Relaxed structures from a DFT study of the N vacancy at the threading edge (a-type) dislocation in GaN (P63mc)

They can include metastable forms and reference structures, such as a clean host or a free molecule. Learned potentials proposed many of the starting structures, and made any amorphous part.

The defect in the dipole's cell (Ga340N339, charge +3, net moment 2 μB), relaxed in r2SCAN:
679
Lattice="27.1054 0 -0.0001 1.511 27.6512 -0.0001 0 0 10.3674" pbc="T T T"
Ga 22.864 1.601 0
Ga 26.251 1.753 0.002
Ga 2.559 1.934 0.001
Ga 4.131 4.713 0.01
Ga 7.854 4.73 0.007
Ga 1.945 7.346 -0.001
Ga 21.076 9.76 0.002
Ga 24.17 9.84 0.006
Ga 27.198 10.04 0.007
Ga 3.005 10.388 0.003
Ga 19.519 12.52 0.004
Ga 22.587 12.547 0.013
Ga 25.594 12.758 0.012
Ga 1.445 13.058 0.007
Ga 4.447 13.282 0.004
Ga 7.516 13.302 0
Ga 21.056 15.211 0.018
Ga 18.015 15.343 0.001
Ga 24.033 15.463 0.03
Ga 26.987 15.766 0.019
Ga 2.895 15.979 0.01
Ga 5.968 16.063 0.002
Ga 25.348 18.482 0.04
Ga 1.28 18.687 0.02
Ga 4.38 18.8 0.007
Ga 7.504 18.819 -0.001
Ga 26.553 21.347 0.03
Ga 2.674 21.495 0.011
Ga 5.897 21.561 0.001
Ga 21.092 23.693 0.019
Ga 24.573 23.924 0.027
Ga 27.966 24.112 0.014
Ga 4.204 24.248 0.004
Ga 22.731 26.495 0.003
Ga 26.15 26.67 0.009
Ga 2.45 26.847 0.006
Ga 5.836 26.993 0
Ga 19.591 17.785 0.07
Ga 22.44 18.152 0.074
Ga 23.301 21.121 0.074
N 16.321 7.068 1.948
N 13.115 7.207 1.949
N 9.882 7.409 1.948
N 5.207 7.794 1.935
N 6.784 7.805 1.934
N 17.976 9.81 1.941
N 21.079 9.775 1.946
N 14.903 9.948 1.94
N 24.172 9.856 1.949
N 11.873 10.14 1.94
N 27.213 10.052 1.949
N 3.035 10.376 1.929
N 8.941 10.418 1.923
N 5.987 10.652 1.911
N 19.526 12.556 1.938
N 22.572 12.581 1.946
N 16.503 12.699 1.935
N 13.508 12.91 1.936
N 1.434 13.068 1.945
N 10.533 13.134 1.932
N 4.436 13.296 1.934
N 7.526 13.316 1.93
N 21.033 15.294 1.934
N 18.049 15.427 1.928
N 15.083 15.678 1.931
N 12.088 15.877 1.933
N 2.883 15.993 1.948
N 9.058 16.032 1.935
N 5.968 16.071 1.941
N 19.572 18.115 1.898
N 16.688 18.429 1.922
N 13.682 18.619 1.929
N 7.509 18.823 1.943
N 10.621 18.757 1.936
N 18.556 21.166 1.858
N 15.484 21.297 1.926
N 12.311 21.448 1.938
N 9.113 21.538 1.946
N 17.508 23.89 1.945
N 14.133 24.062 1.946
N 19.524 1.526 1.961
N 16.194 1.583 1.958
N 22.859 1.57 1.966
N 12.817 1.744 1.957
N 26.252 1.723 1.966
N 2.562 1.909 1.968
N 9.421 1.923 1.962
N 5.996 2.086 1.974
N 17.883 4.273 1.955
N 21.166 4.26 1.957
N 24.474 4.331 1.961
N 14.586 4.367 1.955
N 0.733 4.492 1.966
N 11.24 4.532 1.961
N 4.171 4.705 1.978
N 7.816 4.724 1.976
N 19.525 7.004 1.95
N 22.736 7.027 1.953
N 25.961 7.141 1.956
N 2.101 7.359 1.953
N 25.58 12.777 1.951
N 24.016 15.479 1.961
N 26.97 15.785 1.959
N 22.476 18.147 1.992
N 25.36 18.5 1.978
N 1.283 18.698 1.961
N 4.382 18.804 1.95
N 23.428 21.147 2.022
N 26.58 21.343 1.982
N 2.681 21.486 1.964
N 5.9 21.553 1.954
N 21.033 23.631 1.985
N 24.564 23.891 1.991
N 27.963 24.083 1.974
N 4.202 24.225 1.965
N 10.807 24.212 1.952
N 7.508 24.27 1.958
N 19.353 26.455 1.965
N 22.718 26.454 1.973
N 15.938 26.637 1.954
N 26.143 26.632 1.973
N 2.446 26.814 1.968
N 12.553 26.814 1.955
N 5.833 26.968 1.967
N 9.18 26.968 1.962
Ga 19.948 19.983 2.191
Ga 17.853 0.677 2.586
Ga 21.196 0.673 2.592
Ga 14.471 0.832 2.585
Ga 24.588 0.822 2.596
Ga 0.889 0.998 2.597
Ga 11.084 1.004 2.587
Ga 4.308 1.167 2.593
Ga 7.68 1.169 2.589
Ga 16.219 3.436 2.586
Ga 19.522 3.378 2.588
Ga 22.832 3.419 2.591
Ga 12.883 3.585 2.587
Ga 26.184 3.56 2.595
Ga 2.479 3.741 2.602
Ga 9.502 3.76 2.597
Ga 5.994 3.956 2.606
Ga 17.909 6.117 2.588
Ga 21.136 6.101 2.59
Ga 14.685 6.21 2.586
Ga 24.375 6.17 2.593
Ga 0.526 6.324 2.596
Ga 11.451 6.37 2.589
Ga 3.797 6.509 2.608
Ga 8.194 6.531 2.604
Ga 19.52 8.839 2.592
Ga 16.4 8.907 2.589
Ga 22.652 8.86 2.596
Ga 13.321 9.049 2.59
Ga 25.759 8.975 2.6
Ga 1.698 9.185 2.605
Ga 10.292 9.243 2.597
Ga 4.605 9.571 2.609
Ga 7.383 9.588 2.606
Ga 17.977 11.634 2.591
Ga 21.059 11.595 2.598
Ga 24.135 11.682 2.603
Ga 14.94 11.787 2.587
Ga 27.152 11.894 2.601
Ga 11.943 11.992 2.586
Ga 3.005 12.204 2.6
Ga 8.973 12.246 2.592
Ga 5.987 12.419 2.599
Ga 19.511 14.359 2.598
Ga 22.583 14.385 2.61
Ga 16.488 14.522 2.586
Ga 25.587 14.604 2.609
Ga 13.515 14.754 2.581
Ga 1.439 14.9 2.603
Ga 10.525 14.967 2.585
Ga 4.446 15.105 2.599
Ga 7.505 15.125 2.593
Ga 21.063 17.069 2.61
Ga 18.025 17.233 2.585
Ga 24.027 17.288 2.63
Ga 15.105 17.516 2.578
Ga 26.945 17.62 2.616
Ga 12.103 17.713 2.58
Ga 2.865 17.816 2.603
Ga 5.952 17.894 2.594
Ga 9.048 17.857 2.587
Ga 16.943 20.24 2.569
Ga 25.093 20.315 2.634
Ga 13.837 20.45 2.574
Ga 1.127 20.521 2.608
Ga 4.312 20.631 2.596
Ga 10.682 20.588 2.58
Ga 7.502 20.652 2.588
Ga 22.936 22.931 2.635
Ga 19.177 22.976 2.554
Ga 15.747 23.128 2.569
Ga 26.335 23.162 2.61
Ga 2.571 23.315 2.599
Ga 12.423 23.282 2.577
Ga 5.867 23.386 2.591
Ga 9.141 23.373 2.584
Ga 21.04 25.557 2.59
Ga 17.595 25.737 2.582
Ga 24.481 25.732 2.603
Ga 14.2 25.902 2.581
Ga 27.893 25.915 2.6
Ga 4.171 26.063 2.595
Ga 7.506 26.111 2.589
Ga 10.834 26.053 2.584
Ga 22.144 19.929 2.681
N 14.47 0.852 4.548
N 19.521 3.392 4.549
N 16.218 3.45 4.547
N 12.887 3.602 4.548
N 17.912 6.122 4.541
N 21.13 6.109 4.543
N 14.707 6.212 4.538
N 24.352 6.178 4.545
N 0.454 6.321 4.544
N 11.527 6.362 4.538
N 3.57 6.49 4.529
N 8.428 6.51 4.526
N 19.517 8.838 4.536
N 16.402 8.9 4.532
N 22.646 8.858 4.539
N 13.337 9.036 4.531
N 25.745 8.964 4.54
N 1.666 9.163 4.538
N 10.327 9.219 4.532
N 4.54 9.537 4.511
N 7.449 9.553 4.509
N 17.969 11.626 4.529
N 21.059 11.59 4.536
N 24.144 11.669 4.54
N 14.935 11.775 4.527
N 27.161 11.877 4.542
N 11.938 11.972 4.529
N 3.005 12.191 4.53
N 8.975 12.232 4.522
N 5.988 12.374 4.516
N 19.506 14.346 4.527
N 22.595 14.366 4.54
N 16.491 14.52 4.522
N 25.595 14.593 4.548
N 13.515 14.741 4.525
N 1.446 14.887 4.542
N 10.52 14.954 4.526
N 4.453 15.084 4.532
N 7.499 15.104 4.526
N 21.073 17.013 4.516
N 18.088 17.238 4.501
N 15.151 17.513 4.521
N 12.119 17.704 4.526
N 2.859 17.806 4.546
N 9.049 17.847 4.531
N 5.95 17.885 4.537
N 17.125 20.248 4.509
N 13.902 20.446 4.531
N 10.703 20.587 4.536
N 7.504 20.654 4.542
N 19.203 22.962 4.514
N 15.779 23.128 4.535
N 12.438 23.291 4.54
N 9.145 23.385 4.545
N 17.602 25.746 4.547
N 14.206 25.919 4.545
N 10.833 26.076 4.549
N 17.849 0.692 4.553
N 21.198 0.693 4.559
N 24.587 0.85 4.559
N 0.89 1.03 4.56
N 11.084 1.028 4.551
N 4.314 1.204 4.563
N 7.676 1.203 4.56
N 22.831 3.438 4.552
N 26.18 3.583 4.555
N 2.474 3.765 4.564
N 9.509 3.779 4.559
N 5.996 4.025 4.579
N 24.009 17.283 4.562
N 26.928 17.61 4.559
N 24.953 20.304 4.596
N 28.187 20.521 4.565
N 4.297 20.634 4.551
N 22.873 22.942 4.605
N 26.305 23.172 4.577
N 2.56 23.331 4.562
N 5.865 23.401 4.552
N 21.038 25.57 4.566
N 24.472 25.752 4.57
N 27.887 25.941 4.564
N 4.173 26.092 4.56
N 7.507 26.133 4.553
N 21.869 19.875 4.661
Ga 4.88 7.717 5.1
Ga 7.113 7.732 5.098
N 20.407 19.903 5.074
Ga 18.797 21.172 5.066
Ga 16.19 1.612 5.176
Ga 19.524 1.553 5.18
Ga 22.864 1.601 5.184
Ga 12.817 1.769 5.176
Ga 26.251 1.752 5.186
Ga 2.557 1.931 5.186
Ga 9.424 1.943 5.18
Ga 5.995 2.113 5.182
Ga 17.883 4.288 5.177
Ga 21.164 4.276 5.18
Ga 24.467 4.349 5.181
Ga 14.593 4.381 5.174
Ga 0.711 4.503 5.181
Ga 11.262 4.539 5.173
Ga 4.123 4.723 5.189
Ga 7.863 4.741 5.186
Ga 19.523 7.005 5.179
Ga 22.721 7.028 5.181
Ga 16.334 7.067 5.175
Ga 25.912 7.14 5.182
Ga 13.166 7.203 5.173
Ga 1.945 7.348 5.187
Ga 10.042 7.397 5.181
Ga 17.973 9.795 5.181
Ga 21.075 9.761 5.186
Ga 24.167 9.842 5.19
Ga 14.909 9.934 5.177
Ga 27.194 10.041 5.19
Ga 11.895 10.126 5.179
Ga 3.008 10.378 5.185
Ga 8.972 10.418 5.179
Ga 5.989 10.584 5.172
Ga 19.52 12.527 5.187
Ga 22.584 12.55 5.195
Ga 16.492 12.676 5.177
Ga 25.593 12.758 5.196
Ga 13.498 12.888 5.175
Ga 1.444 13.058 5.191
Ga 10.526 13.123 5.178
Ga 4.45 13.272 5.187
Ga 7.515 13.292 5.182
Ga 21.047 15.234 5.199
Ga 18.047 15.395 5.18
Ga 24.032 15.454 5.21
Ga 15.071 15.654 5.173
Ga 26.987 15.766 5.202
Ga 12.075 15.859 5.175
Ga 2.897 15.977 5.194
Ga 9.045 16.017 5.18
Ga 5.969 16.06 5.186
Ga 19.658 18.028 5.169
Ga 22.459 18.1 5.245
Ga 16.725 18.409 5.167
Ga 25.351 18.478 5.23
Ga 13.693 18.602 5.171
Ga 1.281 18.686 5.205
Ga 10.62 18.747 5.177
Ga 4.381 18.799 5.191
Ga 7.506 18.818 5.183
Ga 15.551 21.297 5.16
Ga 26.524 21.341 5.207
Ga 2.665 21.493 5.194
Ga 9.114 21.543 5.178
Ga 12.328 21.45 5.17
Ga 5.895 21.56 5.185
Ga 21.064 23.706 5.194
Ga 17.507 23.916 5.167
Ga 24.564 23.922 5.211
Ga 14.13 24.084 5.17
Ga 27.961 24.107 5.198
Ga 4.202 24.245 5.188
Ga 10.802 24.229 5.175
Ga 7.506 24.285 5.181
Ga 19.351 26.495 5.177
Ga 22.729 26.498 5.188
Ga 15.933 26.67 5.175
Ga 26.148 26.668 5.193
Ga 2.448 26.844 5.189
Ga 12.548 26.841 5.176
Ga 5.836 26.992 5.184
Ga 9.174 26.99 5.179
Ga 23.265 21.135 5.271
N 19.523 1.525 7.145
N 16.194 1.582 7.142
N 22.858 1.568 7.15
N 12.818 1.743 7.141
N 9.421 1.924 7.148
N 17.883 4.272 7.138
N 21.166 4.259 7.141
N 24.474 4.33 7.145
N 14.586 4.366 7.139
N 0.733 4.491 7.149
N 11.24 4.531 7.143
N 19.525 7.003 7.134
N 22.736 7.025 7.137
N 16.321 7.067 7.132
N 25.96 7.14 7.141
N 13.115 7.206 7.134
N 2.102 7.356 7.146
N 9.882 7.407 7.141
N 5.213 7.797 7.15
N 6.778 7.808 7.149
N 17.976 9.807 7.125
N 21.079 9.772 7.13
N 14.903 9.947 7.124
N 24.173 9.853 7.133
N 11.874 10.14 7.124
N 27.213 10.052 7.134
N 3.035 10.377 7.116
N 8.941 10.418 7.11
N 5.987 10.656 7.089
N 19.525 12.549 7.122
N 22.575 12.573 7.129
N 16.502 12.695 7.117
N 25.579 12.778 7.135
N 13.508 12.911 7.12
N 1.433 13.069 7.129
N 10.532 13.134 7.117
N 4.435 13.298 7.117
N 7.526 13.318 7.113
N 21.04 15.272 7.121
N 18.047 15.418 7.111
N 24.014 15.481 7.143
N 15.083 15.68 7.116
N 26.968 15.786 7.143
N 12.087 15.878 7.116
N 2.882 15.994 7.131
N 9.058 16.033 7.118
N 5.968 16.072 7.124
N 19.584 18.055 7.108
N 16.7 18.431 7.103
N 13.686 18.618 7.112
N 1.278 18.698 7.145
N 4.38 18.804 7.134
N 7.51 18.823 7.126
N 10.623 18.757 7.119
Ga 20.033 19.906 7.112
N 18.629 21.146 7.054
N 15.508 21.293 7.11
N 12.319 21.447 7.122
N 2.678 21.486 7.146
N 9.115 21.538 7.13
N 5.9 21.553 7.137
N 17.516 23.878 7.132
N 14.137 24.06 7.131
N 4.202 24.224 7.148
N 10.809 24.21 7.136
N 7.509 24.269 7.141
N 19.354 26.454 7.148
N 15.94 26.634 7.138
N 12.554 26.813 7.139
N 9.181 26.967 7.146
N 26.251 1.722 7.15
N 2.563 1.909 7.153
N 5.996 2.086 7.158
N 4.171 4.707 7.16
N 7.816 4.726 7.158
N 22.457 18.14 7.161
N 25.349 18.498 7.167
N 23.386 21.138 7.202
N 26.571 21.344 7.156
N 21.027 23.622 7.171
N 24.558 23.884 7.174
N 27.961 24.081 7.157
N 22.715 26.45 7.159
N 26.141 26.629 7.156
N 2.446 26.813 7.152
N 5.833 26.967 7.15
Ga 18.036 17.226 7.75
Ga 17.002 20.253 7.709
Ga 13.853 20.45 7.744
Ga 19.17 22.926 7.731
Ga 15.755 23.124 7.743
Ga 17.853 0.675 7.769
Ga 21.195 0.67 7.775
Ga 14.472 0.83 7.766
Ga 24.587 0.821 7.78
Ga 0.89 0.999 7.78
Ga 11.084 1.004 7.77
Ga 4.308 1.167 7.776
Ga 7.68 1.169 7.772
Ga 16.219 3.435 7.769
Ga 19.522 3.377 7.772
Ga 22.832 3.418 7.775
Ga 12.882 3.585 7.769
Ga 26.185 3.559 7.777
Ga 2.482 3.745 7.781
Ga 9.499 3.764 7.775
Ga 5.995 3.958 7.78
Ga 17.909 6.116 7.771
Ga 21.137 6.1 7.774
Ga 14.685 6.21 7.769
Ga 24.376 6.169 7.776
Ga 0.529 6.323 7.773
Ga 11.448 6.369 7.766
Ga 3.824 6.524 7.773
Ga 8.168 6.546 7.77
Ga 19.52 8.837 7.775
Ga 16.399 8.905 7.772
Ga 22.652 8.859 7.78
Ga 13.321 9.048 7.772
Ga 25.76 8.973 7.783
Ga 1.699 9.183 7.783
Ga 10.29 9.241 7.775
Ga 4.61 9.557 7.763
Ga 7.378 9.574 7.76
Ga 17.975 11.632 7.773
Ga 21.06 11.592 7.78
Ga 24.137 11.678 7.786
Ga 14.938 11.785 7.768
Ga 27.153 11.894 7.784
Ga 11.942 11.992 7.769
Ga 3.006 12.203 7.778
Ga 8.971 12.245 7.77
Ga 5.987 12.418 7.773
Ga 19.508 14.352 7.774
Ga 22.587 14.375 7.789
Ga 16.486 14.519 7.759
Ga 25.586 14.605 7.794
Ga 13.515 14.756 7.763
Ga 1.439 14.9 7.786
Ga 10.524 14.968 7.768
Ga 4.445 15.105 7.781
Ga 7.505 15.126 7.774
Ga 21.042 17.044 7.784
Ga 24.02 17.283 7.827
Ga 15.116 17.523 7.755
Ga 26.942 17.619 7.802
Ga 12.106 17.714 7.762
Ga 2.862 17.817 7.787
Ga 5.951 17.894 7.777
Ga 9.049 17.858 7.769
Ga 25.1 20.316 7.824
Ga 1.125 20.521 7.791
Ga 4.311 20.631 7.779
Ga 10.687 20.588 7.761
Ga 7.503 20.652 7.77
Ga 22.922 22.935 7.824
Ga 26.333 23.163 7.795
Ga 2.571 23.315 7.782
Ga 12.426 23.281 7.758
Ga 5.867 23.386 7.774
Ga 9.142 23.373 7.767
Ga 21.034 25.547 7.773
Ga 17.599 25.728 7.752
Ga 24.479 25.729 7.786
Ga 14.202 25.9 7.761
Ga 27.892 25.914 7.784
Ga 4.171 26.063 7.778
Ga 7.506 26.111 7.772
Ga 10.834 26.053 7.767
Ga 22.234 19.866 8.003
N 17.85 0.691 9.737
N 21.197 0.691 9.742
N 14.469 0.857 9.73
N 24.588 0.852 9.743
N 0.892 1.034 9.744
N 11.082 1.032 9.734
N 4.315 1.206 9.747
N 7.675 1.206 9.743
N 19.521 3.392 9.733
N 22.831 3.438 9.736
N 16.218 3.45 9.73
N 12.884 3.604 9.731
N 26.182 3.584 9.738
N 2.48 3.774 9.747
N 9.503 3.788 9.742
N 17.911 6.122 9.724
N 21.131 6.109 9.727
N 14.702 6.212 9.722
N 24.357 6.178 9.729
N 0.465 6.319 9.725
N 11.514 6.359 9.719
N 3.628 6.499 9.718
N 8.366 6.52 9.715
N 19.517 8.837 9.72
N 16.399 8.899 9.716
N 22.648 8.858 9.723
N 13.33 9.032 9.714
N 25.751 8.963 9.723
N 1.678 9.163 9.722
N 10.315 9.217 9.715
N 4.562 9.554 9.688
N 7.429 9.573 9.686
N 17.967 11.624 9.713
N 21.06 11.589 9.72
N 24.147 11.668 9.724
N 14.926 11.767 9.71
N 27.164 11.876 9.725
N 11.932 11.969 9.713
N 3.01 12.191 9.711
N 8.969 12.232 9.704
N 5.987 12.39 9.695
N 19.503 14.344 9.71
N 22.601 14.364 9.721
N 16.467 14.5 9.7
N 25.594 14.593 9.732
N 13.505 14.736 9.708
N 1.447 14.886 9.725
N 10.514 14.952 9.709
N 4.451 15.088 9.715
N 7.498 15.108 9.709
N 21.07 17.019 9.703
N 18.025 17.205 9.682
N 15.129 17.508 9.702
N 26.928 17.607 9.743
N 12.108 17.7 9.709
N 2.858 17.807 9.729
N 9.045 17.847 9.714
N 5.948 17.887 9.72
N 17.064 20.228 9.676
N 13.874 20.44 9.707
N 28.206 20.523 9.747
N 4.303 20.635 9.733
N 10.694 20.587 9.718
N 7.503 20.655 9.725
N 19.189 22.924 9.707
N 15.77 23.125 9.72
N 2.564 23.334 9.745
N 12.434 23.292 9.723
N 5.865 23.402 9.735
N 9.144 23.386 9.728
N 17.601 25.759 9.722
N 14.204 25.922 9.727
N 27.89 25.945 9.747
N 4.174 26.094 9.743
N 7.507 26.135 9.737
N 10.832 26.078 9.733
N 5.996 4.028 9.76
N 23.991 17.286 9.753
N 25.02 20.318 9.776
N 22.893 22.948 9.79
N 26.316 23.178 9.762
N 21.034 25.556 9.75
N 24.476 25.755 9.752
N 21.969 19.89 9.853
Ga 15.481 21.301 10.346
Ga 18.474 21.306 10.339
Ga 16.191 1.613 10.36
Ga 19.525 1.553 10.364
Ga 12.815 1.772 10.36
Ga 9.422 1.946 10.362
Ga 5.995 2.112 10.366
Ga 17.884 4.288 10.361
Ga 21.165 4.276 10.363
Ga 24.467 4.349 10.365
Ga 14.592 4.38 10.358
Ga 0.712 4.5 10.366
Ga 11.26 4.537 10.359
Ga 19.523 7.005 10.362
Ga 22.723 7.028 10.365
Ga 16.332 7.066 10.359
Ga 25.916 7.139 10.366
Ga 13.16 7.201 10.357
Ga 10.041 7.395 10.361
Ga 4.796 7.802 10.357
Ga 7.195 7.82 10.354
Ga 17.972 9.792 10.364
Ga 14.903 9.928 10.361
Ga 11.891 10.123 10.362
Ga 8.975 10.428 10.364
Ga 5.989 10.623 10.366
Ga 16.482 12.661 10.362
Ga 13.492 12.885 10.358
Ga 10.523 13.123 10.361
Ga 15.058 15.649 10.356
Ga 12.068 15.857 10.359
Ga 9.043 16.019 10.364
Ga 16.688 18.396 10.361
Ga 13.676 18.597 10.355
Ga 10.613 18.747 10.361
Ga 9.11 21.545 10.361
Ga 12.31 21.452 10.354
Ga 17.472 23.96 10.356
Ga 14.119 24.091 10.355
Ga 10.799 24.232 10.359
Ga 7.506 24.287 10.365
Ga 19.355 26.495 10.363
Ga 15.926 26.68 10.359
Ga 12.545 26.845 10.36
Ga 9.173 26.992 10.363
